Relaxed structures: I4/mcm CoSn2(110) on Pm-3m YAg(110)

4 cells of CoSn2(110) on 5 of YAg(110), with [1-1-1] along [1-10]; the film is strained by +0.1% and −4.4% in the plane and +1.6% along its normal. The learned potential PET-MAD placed the film on the substrate, for up to three pairs of terminations. DFT then relaxed up to 6 Å on each side of the interface, with the rest of the substrate held and the rest of the film rigid, and the same atoms of each slab alone.

The interface (25 Ag, 24 Co, 48 Sn and 25 Y atoms), relaxed in r2SCAN+rVV10:
122
Lattice="0 5.1053 0 -18.05 0 0 0 0 38.4" pbc="T T F"
Y -14.439 5.102 7.126
Y -10.829 5.102 7.126
Y -7.219 5.102 7.126
Y -3.609 5.102 7.126
Y 0.001 5.102 7.126
Ag -16.246 2.549 7.342
Ag -12.636 2.549 7.342
Ag -9.026 2.549 7.342
Ag -5.416 2.549 7.342
Ag -1.806 2.549 7.342
Ag -16.244 5.102 9.598
Ag -12.634 5.102 9.598
Ag -9.024 5.102 9.598
Ag -5.414 5.102 9.598
Ag -1.804 5.102 9.598
Y -14.441 2.548 9.706
Y -10.831 2.548 9.706
Y -7.221 2.548 9.706
Y -3.611 2.548 9.706
Y -0.001 2.548 9.706
Y -14.44 0 12.239
Y -10.83 0 12.239
Y -7.22 0 12.239
Y -3.61 0 12.239
Y 0 0 12.239
Ag -16.245 2.553 12.239
Ag -12.635 2.553 12.239
Ag -9.025 2.553 12.239
Ag -5.415 2.553 12.239
Ag -1.805 2.553 12.239
Ag -8.795 0.075 14.607
Y -3.65 2.507 14.596
Y -0.012 2.423 14.697
Y -10.741 2.741 14.666
Ag -12.699 0.059 14.751
Ag -1.818 4.918 14.803
Ag -16.327 5.009 14.781
Ag -5.469 0.084 14.918
Y -7.141 2.688 14.912
Y -14.508 2.578 14.991
Ag -10.595 0.55 16.553
Ag -1.994 1.814 16.81
Ag -5.027 1.796 17.222
Ag -16.637 1.445 17.273
Ag -9.132 3.155 17.463
Y -7.699 0.577 17.668
Sn -13.897 0.888 17.715
Y -0.284 4.126 17.684
Y -3.709 4.371 17.679
Y -12.024 3.354 17.795
Y -15.225 3.493 18.928
Sn -6.35 3.344 19.089
Sn -10.67 0.839 19.264
Sn -1.788 1.117 19.371
Co -6.185 0.819 20.027
Co -15.261 0.892 20.104
Co -12.909 2.046 20.096
Co -4.055 2.172 20.118
Co -1.788 3.61 20.111
Co -17.562 4.864 20.123
Co -10.641 3.389 20.188
Co -8.512 4.614 20.157
Sn -17.47 2.3 20.571
Sn -8.426 2.067 20.715
Sn -12.989 4.614 20.693
Sn -4.037 4.7 20.784
Sn -14.488 2.17 22.248
Sn -11.471 2.113 22.325
Sn -5.486 2.155 22.306
Sn -2.48 2.186 22.316
Sn -15.99 4.709 22.272
Sn -6.975 4.677 22.286
Sn -0.969 4.768 22.326
Sn -9.983 4.71 22.36
Sn -17.494 2.177 23.699
Sn -13.003 4.695 23.735
Sn -8.467 2.14 23.763
Sn -3.963 4.715 23.773
Co -12.989 2.158 24.545
Co -3.964 2.158 24.545
Co -17.501 4.711 24.545
Co -8.476 4.711 24.545
Co -15.245 0.88 24.556
Co -6.22 0.88 24.556
Co -10.732 3.432 24.556
Co -1.707 3.432 24.556
Sn -10.734 0.88 25.318
Sn -1.709 0.88 25.318
Sn -15.246 3.433 25.318
Sn -6.221 3.433 25.318
Sn -16.76 0.906 26.794
Sn -13.736 0.858 26.794
Sn -7.735 0.906 26.794
Sn -4.711 0.858 26.794
Sn -9.223 3.41 26.794
Sn -0.199 3.41 26.794
Sn -12.248 3.459 26.794
Sn -3.223 3.459 26.794
Sn -10.735 0.881 28.314
Sn -1.71 0.881 28.314
Sn -15.247 3.434 28.314
Sn -6.222 3.434 28.314
Co -15.247 0.884 28.974
Co -6.222 0.884 28.974
Co -12.989 2.156 28.973
Co -3.964 2.156 28.973
Co -10.735 3.436 28.974
Co -1.71 3.436 28.974
Co -17.501 4.709 28.973
Co -8.476 4.709 28.973
Sn -17.503 2.157 29.89
Sn -8.478 2.157 29.89
Sn -12.991 4.71 29.89
Sn -3.966 4.71 29.89
Sn -14.468 2.14 31.327
Sn -5.443 2.14 31.327
Sn -11.508 2.176 31.322
Sn -2.483 2.176 31.322
Sn -16.02 4.729 31.322
Sn -9.956 4.693 31.327
Sn -6.995 4.729 31.322
Sn -0.931 4.693 31.327

The strained slab of I4/mcm CoSn2(110) alone (24 Co and 48 Sn atoms), relaxed in r2SCAN+rVV10:
72
Lattice="0 5.1053 0 -18.05 0 0 0 0 25.6" pbc="T T F"
Sn -10.696 0.896 6.705
Sn -1.671 0.896 6.705
Sn -15.209 3.448 6.705
Sn -6.184 3.448 6.705
Co -15.208 0.895 7.734
Co -6.183 0.895 7.734
Co -10.696 3.447 7.734
Co -1.671 3.447 7.734
Co -12.952 2.171 7.753
Co -3.927 2.171 7.753
Co -17.465 4.724 7.753
Co -8.44 4.724 7.753
Sn -17.464 2.171 8.087
Sn -8.439 2.171 8.087
Sn -12.952 4.724 8.087
Sn -3.927 4.724 8.087
Sn -11.441 2.15 9.845
Sn -2.416 2.15 9.845
Sn -14.462 2.192 9.845
Sn -5.437 2.192 9.845
Sn -15.954 4.702 9.845
Sn -9.95 4.745 9.845
Sn -6.929 4.702 9.845
Sn -0.924 4.745 9.845
Sn -17.464 2.17 11.228
Sn -8.439 2.17 11.228
Sn -12.951 4.723 11.228
Sn -3.926 4.723 11.228
Co -15.207 0.893 12.085
Co -6.181 0.893 12.085
Co -12.95 2.171 12.074
Co -3.925 2.171 12.074
Co -10.694 3.445 12.085
Co -1.669 3.445 12.085
Co -17.463 4.723 12.074
Co -8.438 4.723 12.074
Sn -10.695 0.893 12.847
Sn -1.67 0.893 12.847
Sn -15.208 3.446 12.847
Sn -6.183 3.446 12.847
Sn -16.722 0.919 14.322
Sn -13.698 0.871 14.322
Sn -7.697 0.919 14.322
Sn -4.673 0.871 14.322
Sn -9.185 3.423 14.322
Sn -0.16 3.423 14.322
Sn -12.209 3.472 14.322
Sn -3.184 3.472 14.322
Sn -10.696 0.894 15.842
Sn -1.671 0.894 15.842
Sn -15.209 3.447 15.842
Sn -6.184 3.447 15.842
Co -15.209 0.896 16.503
Co -6.184 0.896 16.503
Co -12.95 2.169 16.501
Co -3.925 2.169 16.501
Co -10.696 3.449 16.503
Co -1.671 3.449 16.503
Co -17.463 4.722 16.501
Co -8.438 4.722 16.501
Sn -17.465 2.17 17.418
Sn -8.44 2.17 17.418
Sn -12.952 4.723 17.418
Sn -3.927 4.723 17.418
Sn -14.43 2.153 18.856
Sn -11.469 2.189 18.851
Sn -5.405 2.153 18.856
Sn -2.444 2.189 18.851
Sn -15.982 4.742 18.851
Sn -9.917 4.706 18.856
Sn -6.957 4.742 18.851
Sn -0.892 4.706 18.856

The interface (25 Ag, 24 Co, 48 Sn and 25 Y atoms), relaxed in r2SCAN+rVV10:
122
Lattice="0 5.1053 0 -18.05 0 0 0 0 40.32" pbc="T T F"
Y -14.439 5.102 7.319
Y -10.829 5.102 7.319
Y -7.219 5.102 7.319
Y -3.609 5.102 7.319
Y 0.001 5.102 7.319
Ag -16.246 2.549 7.536
Ag -12.636 2.549 7.536
Ag -9.026 2.549 7.536
Ag -5.416 2.549 7.536
Ag -1.806 2.549 7.536
Ag -16.244 5.102 9.792
Ag -12.634 5.102 9.792
Ag -9.024 5.102 9.792
Ag -5.414 5.102 9.792
Ag -1.804 5.102 9.792
Y -14.441 2.548 9.9
Y -10.831 2.548 9.9
Y -7.221 2.548 9.9
Y -3.611 2.548 9.9
Y -0.001 2.548 9.9
Y -14.44 0 12.433
Y -10.83 0 12.433
Y -7.22 0 12.433
Y -3.61 0 12.433
Y 0 0 12.433
Ag -16.245 2.553 12.433
Ag -12.635 2.553 12.433
Ag -9.025 2.553 12.433
Ag -5.415 2.553 12.433
Ag -1.805 2.553 12.433
Y -14.464 2.556 14.945
Y -7.235 2.551 14.941
Y -3.593 2.561 14.891
Ag -1.698 5.097 14.935
Ag -16.337 0.012 15.028
Y -10.863 2.529 15
Y -0.009 2.544 14.966
Ag -12.59 5.095 15.039
Ag -5.521 5.104 15.037
Ag -9.04 5.082 15.291
Y -3.541 0.028 17.344
Ag -9.035 2.634 17.295
Ag -5.346 2.618 17.278
Ag -16.311 2.514 17.418
Ag -12.687 2.544 17.436
Ag -1.833 2.53 17.432
Y -14.509 0.01 17.468
Y -0.006 5.048 17.655
Y -7.098 0.025 17.776
Y -10.885 5.034 17.86
Sn -9.048 1.408 19.852
Sn -15.077 2.062 19.984
Sn -6.33 2.531 19.96
Sn -0.131 2.591 19.963
Sn -1.861 5.023 20.021
Sn -13.28 4.689 20.098
Sn -4.893 0.024 20.18
Sn -10.068 3.773 21.071
Co -0.918 1.163 21.983
Co -16.691 2.347 21.999
Co -7.898 2.474 22.005
Co -14.501 3.529 21.995
Co -10.057 1.077 22.137
Co -5.514 3.644 22.089
Sn -16.739 4.906 22.103
Co -3.255 4.956 22.082
Sn -3.203 2.407 22.162
Co -12.108 4.733 22.208
Sn -12.405 2.152 22.338
Sn -7.616 5.031 22.469
Sn -15.255 2.263 24.131
Sn -6.226 2.323 24.123
Sn -0.204 2.435 24.088
Sn -13.795 4.866 24.116
Sn -1.66 4.917 24.08
Sn -9.25 2.395 24.194
Sn -4.712 4.949 24.164
Sn -10.708 4.869 24.278
Sn -12.244 2.353 25.626
Sn -3.219 2.353 25.626
Sn -16.757 4.906 25.626
Sn -7.732 4.906 25.626
Co -9.987 1.076 26.4
Co -0.962 1.076 26.4
Co -16.756 2.354 26.389
Co -7.731 2.354 26.389
Co -14.5 3.628 26.4
Co -5.475 3.628 26.4
Co -12.244 4.906 26.389
Co -3.219 4.906 26.389
Sn -14.501 1.076 27.162
Sn -5.476 1.076 27.162
Sn -9.989 3.629 27.162
Sn -0.964 3.629 27.162
Sn -17.498 1.039 28.631
Sn -8.473 1.039 28.631
Sn -11.509 1.117 28.627
Sn -2.484 1.117 28.627
Sn -12.986 3.592 28.631
Sn -3.961 3.592 28.631
Sn -16.021 3.67 28.627
Sn -6.996 3.67 28.627
Sn -14.511 1.122 30.491
Sn -5.486 1.122 30.491
Sn -9.998 3.675 30.491
Sn -0.973 3.675 30.491
Co -9.976 1.106 30.697
Co -0.951 1.106 30.697
Co -16.779 2.343 30.702
Co -7.754 2.343 30.702
Co -14.488 3.659 30.697
Co -5.463 3.659 30.697
Co -12.266 4.896 30.702
Co -3.241 4.896 30.702
Sn -11.851 1.716 32.261
Sn -2.826 1.716 32.261
Sn -16.363 4.269 32.261
Sn -7.338 4.269 32.261
Sn -17.799 1.558 33.021
Sn -8.774 1.558 33.021
Sn -13.286 4.111 33.021
Sn -4.261 4.111 33.021

The strained slab of I4/mcm CoSn2(110) alone (24 Co and 48 Sn atoms), relaxed in r2SCAN+rVV10:
72
Lattice="0 5.1053 0 -18.05 0 0 0 0 26.88" pbc="T T F"
Sn -18.046 1.49 6.693
Sn -9.018 1.49 6.694
Sn -13.571 4.835 7.157
Sn -4.54 4.825 7.151
Sn -15.198 2.17 7.276
Sn -6.167 2.16 7.282
Sn -10.053 3.762 8.091
Sn -1.028 3.763 8.091
Co -10 1.041 9.131
Co -0.975 1.041 9.131
Co -16.898 2.486 9.126
Co -7.872 2.486 9.126
Co -14.524 3.631 9.181
Co -5.498 3.632 9.181
Co -12.133 4.756 9.179
Co -3.108 4.756 9.179
Sn -12.402 2.179 9.374
Sn -3.376 2.179 9.375
Sn -16.618 5.045 9.434
Sn -7.594 5.045 9.435
Sn -15.289 2.313 11.224
Sn -6.264 2.313 11.224
Sn -13.735 4.921 11.229
Sn -4.71 4.922 11.229
Sn -9.286 2.376 11.258
Sn -0.261 2.376 11.258
Sn -10.709 4.867 11.303
Sn -1.684 4.867 11.303
Sn -12.26 2.352 12.723
Sn -3.235 2.352 12.723
Sn -16.772 4.904 12.723
Sn -7.747 4.904 12.723
Co -10.003 1.074 13.498
Co -0.978 1.074 13.498
Co -16.771 2.353 13.487
Co -7.746 2.353 13.487
Co -14.515 3.627 13.498
Co -5.49 3.627 13.498
Co -12.259 4.905 13.487
Co -3.234 4.905 13.487
Sn -14.516 1.075 14.26
Sn -5.491 1.075 14.26
Sn -10.004 3.628 14.26
Sn -0.979 3.628 14.26
Sn -17.514 1.038 15.728
Sn -8.489 1.038 15.728
Sn -11.524 1.116 15.724
Sn -2.499 1.116 15.724
Sn -13.001 3.591 15.728
Sn -3.976 3.591 15.728
Sn -16.037 3.669 15.724
Sn -7.012 3.669 15.724
Sn -14.526 1.121 17.589
Sn -5.501 1.121 17.589
Sn -10.014 3.674 17.589
Sn -0.989 3.674 17.589
Co -9.991 1.105 17.794
Co -0.966 1.105 17.794
Co -16.794 2.342 17.799
Co -7.769 2.342 17.799
Co -14.504 3.658 17.794
Co -5.479 3.658 17.794
Co -12.281 4.895 17.799
Co -3.256 4.895 17.799
Sn -11.866 1.715 19.358
Sn -2.841 1.715 19.358
Sn -16.378 4.268 19.358
Sn -7.354 4.268 19.358
Sn -17.814 1.557 20.118
Sn -8.789 1.557 20.118
Sn -13.302 4.11 20.118
Sn -4.277 4.11 20.118

The interface (25 Ag, 24 Co, 48 Sn and 25 Y atoms), relaxed in r2SCAN+rVV10:
122
Lattice="0 5.1053 0 -18.05 0 0 0 0 38.4" pbc="T T F"
Y -14.439 5.102 6.81
Y -10.829 5.102 6.81
Y -7.219 5.102 6.81
Y -3.609 5.102 6.81
Y 0.001 5.102 6.81
Ag -16.246 2.549 7.026
Ag -12.636 2.549 7.026
Ag -9.026 2.549 7.026
Ag -5.416 2.549 7.026
Ag -1.806 2.549 7.026
Ag -16.244 5.102 9.282
Ag -12.634 5.102 9.282
Ag -9.024 5.102 9.282
Ag -5.414 5.102 9.282
Ag -1.804 5.102 9.282
Y -14.441 2.548 9.39
Y -10.831 2.548 9.39
Y -7.221 2.548 9.39
Y -3.611 2.548 9.39
Y -0.001 2.548 9.39
Y -14.44 0 11.923
Y -10.83 0 11.923
Y -7.22 0 11.923
Y -3.61 0 11.923
Y 0 0 11.923
Ag -16.245 2.553 11.923
Ag -12.635 2.553 11.923
Ag -9.025 2.553 11.923
Ag -5.415 2.553 11.923
Ag -1.805 2.553 11.923
Y -14.449 2.516 14.426
Y -7.206 2.521 14.421
Y -3.598 2.554 14.442
Y -0.011 2.554 14.41
Ag -16.244 5.096 14.44
Ag -1.848 5.072 14.427
Ag -5.347 0.001 14.496
Y -10.841 2.551 14.488
Ag -9.084 5.094 14.629
Ag -12.603 5.097 14.664
Ag -16.245 2.482 16.823
Ag -8.954 2.492 16.824
Y -0.055 0.06 16.918
Ag -12.706 2.455 16.878
Ag -5.419 2.487 16.862
Ag -1.81 2.645 16.9
Y -7.113 4.981 17.036
Y -3.518 0.084 17.086
Y -14.55 4.946 17.08
Y -10.836 0.01 17.276
Sn -3.428 3.33 19.519
Sn -0.359 3.411 19.494
Sn -16.788 0.882 19.556
Sn -5.129 0.872 19.57
Sn -9.413 3.544 19.602
Sn -12.4 3.584 19.574
Sn -8.056 1.038 19.67
Sn -13.857 1.104 19.662
Sn -1.891 0.851 20.722
Sn -10.925 0.966 20.906
Sn -15.456 3.519 20.93
Sn -6.465 3.515 20.949
Co -4.207 2.2 21.746
Co -1.892 3.419 21.733
Co -15.457 0.97 21.848
Co -13.179 2.267 21.834
Co -10.931 3.506 21.848
Co -17.702 4.74 21.82
Co -6.449 0.954 21.858
Co -8.695 4.791 21.895
Sn -17.738 2.178 22.502
Sn -13.187 4.803 22.537
Sn -4.129 4.761 22.48
Sn -8.701 2.232 22.586
Sn -5.665 2.242 24.048
Sn -2.663 2.178 23.998
Sn -1.172 4.761 24.016
Sn -14.716 2.244 24.06
Sn -11.695 2.205 24.064
Sn -16.206 4.747 24.052
Sn -10.2 4.799 24.073
Sn -7.158 4.753 24.069
Sn -17.709 2.216 25.536
Sn -8.684 2.216 25.536
Sn -13.196 4.769 25.536
Sn -4.171 4.769 25.536
Co -15.452 0.939 26.311
Co -6.427 0.939 26.311
Co -13.196 2.217 26.3
Co -4.171 2.217 26.3
Co -10.939 3.491 26.311
Co -1.914 3.491 26.311
Co -17.708 4.769 26.3
Co -8.683 4.769 26.3
Sn -10.941 0.94 27.134
Sn -1.915 0.94 27.134
Sn -15.453 3.492 27.134
Sn -6.428 3.492 27.134
Sn -13.943 0.917 28.524
Sn -4.918 0.917 28.524
Sn -16.966 0.965 28.527
Sn -7.941 0.965 28.527
Sn -12.454 3.518 28.527
Sn -9.431 3.47 28.524
Sn -3.429 3.518 28.527
Sn -0.406 3.47 28.524
Sn -10.943 0.944 30.254
Sn -1.918 0.944 30.254
Sn -15.456 3.496 30.254
Sn -6.431 3.496 30.254
Co -15.453 0.943 30.608
Co -6.428 0.943 30.608
Co -13.201 2.213 30.618
Co -4.176 2.213 30.618
Co -10.94 3.496 30.608
Co -1.915 3.496 30.608
Co -17.713 4.766 30.618
Co -8.688 4.766 30.618
Sn -17.712 2.213 31.639
Sn -8.687 2.213 31.639
Sn -13.2 4.766 31.639
Sn -4.175 4.766 31.639

The strained slab of I4/mcm CoSn2(110) alone (24 Co and 48 Sn atoms), relaxed in r2SCAN+rVV10:
72
Lattice="0 5.1053 0 -18.05 0 0 0 0 25.6" pbc="T T F"
Sn -16.942 0.901 6.716
Sn -13.959 0.926 6.717
Sn -7.917 0.9 6.716
Sn -4.934 0.926 6.716
Sn -12.429 3.454 6.716
Sn -9.446 3.478 6.717
Sn -3.404 3.452 6.716
Sn -0.421 3.479 6.717
Sn -10.938 0.913 8.15
Sn -6.425 3.465 8.15
Sn -1.913 0.913 8.15
Sn -15.45 3.466 8.15
Co -15.45 0.913 9.072
Co -6.425 0.912 9.072
Co -13.193 2.189 9.069
Co -4.168 2.189 9.069
Co -10.937 3.465 9.072
Co -1.912 3.465 9.072
Co -17.706 4.742 9.068
Co -8.681 4.742 9.069
Sn -17.706 2.189 9.707
Sn -8.681 2.189 9.707
Sn -13.193 4.742 9.707
Sn -4.169 4.742 9.707
Sn -14.703 2.209 11.272
Sn -11.684 2.169 11.272
Sn -5.678 2.209 11.272
Sn -2.659 2.17 11.272
Sn -16.197 4.722 11.272
Sn -7.172 4.722 11.272
Sn -10.191 4.762 11.272
Sn -1.166 4.762 11.272
Sn -17.707 2.19 12.749
Sn -8.682 2.19 12.749
Sn -13.194 4.742 12.749
Sn -4.17 4.742 12.749
Co -15.45 0.912 13.524
Co -6.425 0.912 13.524
Co -13.194 2.191 13.513
Co -4.169 2.191 13.513
Co -10.937 3.465 13.524
Co -1.912 3.465 13.524
Co -17.706 4.743 13.513
Co -8.681 4.743 13.513
Sn -10.939 0.913 14.347
Sn -1.914 0.913 14.347
Sn -15.451 3.466 14.347
Sn -6.426 3.466 14.347
Sn -16.965 0.939 15.739
Sn -13.942 0.891 15.736
Sn -7.94 0.939 15.739
Sn -4.917 0.891 15.736
Sn -9.429 3.443 15.736
Sn -0.404 3.443 15.736
Sn -12.452 3.492 15.739
Sn -3.427 3.492 15.739
Sn -10.941 0.917 17.467
Sn -1.916 0.917 17.467
Sn -15.454 3.47 17.467
Sn -6.429 3.47 17.467
Co -15.451 0.917 17.82
Co -6.426 0.917 17.82
Co -13.199 2.187 17.831
Co -4.174 2.187 17.831
Co -10.938 3.47 17.82
Co -1.913 3.47 17.82
Co -17.712 4.739 17.831
Co -8.687 4.739 17.831
Sn -17.71 2.187 18.851
Sn -8.685 2.187 18.851
Sn -13.198 4.74 18.851
Sn -4.173 4.74 18.851
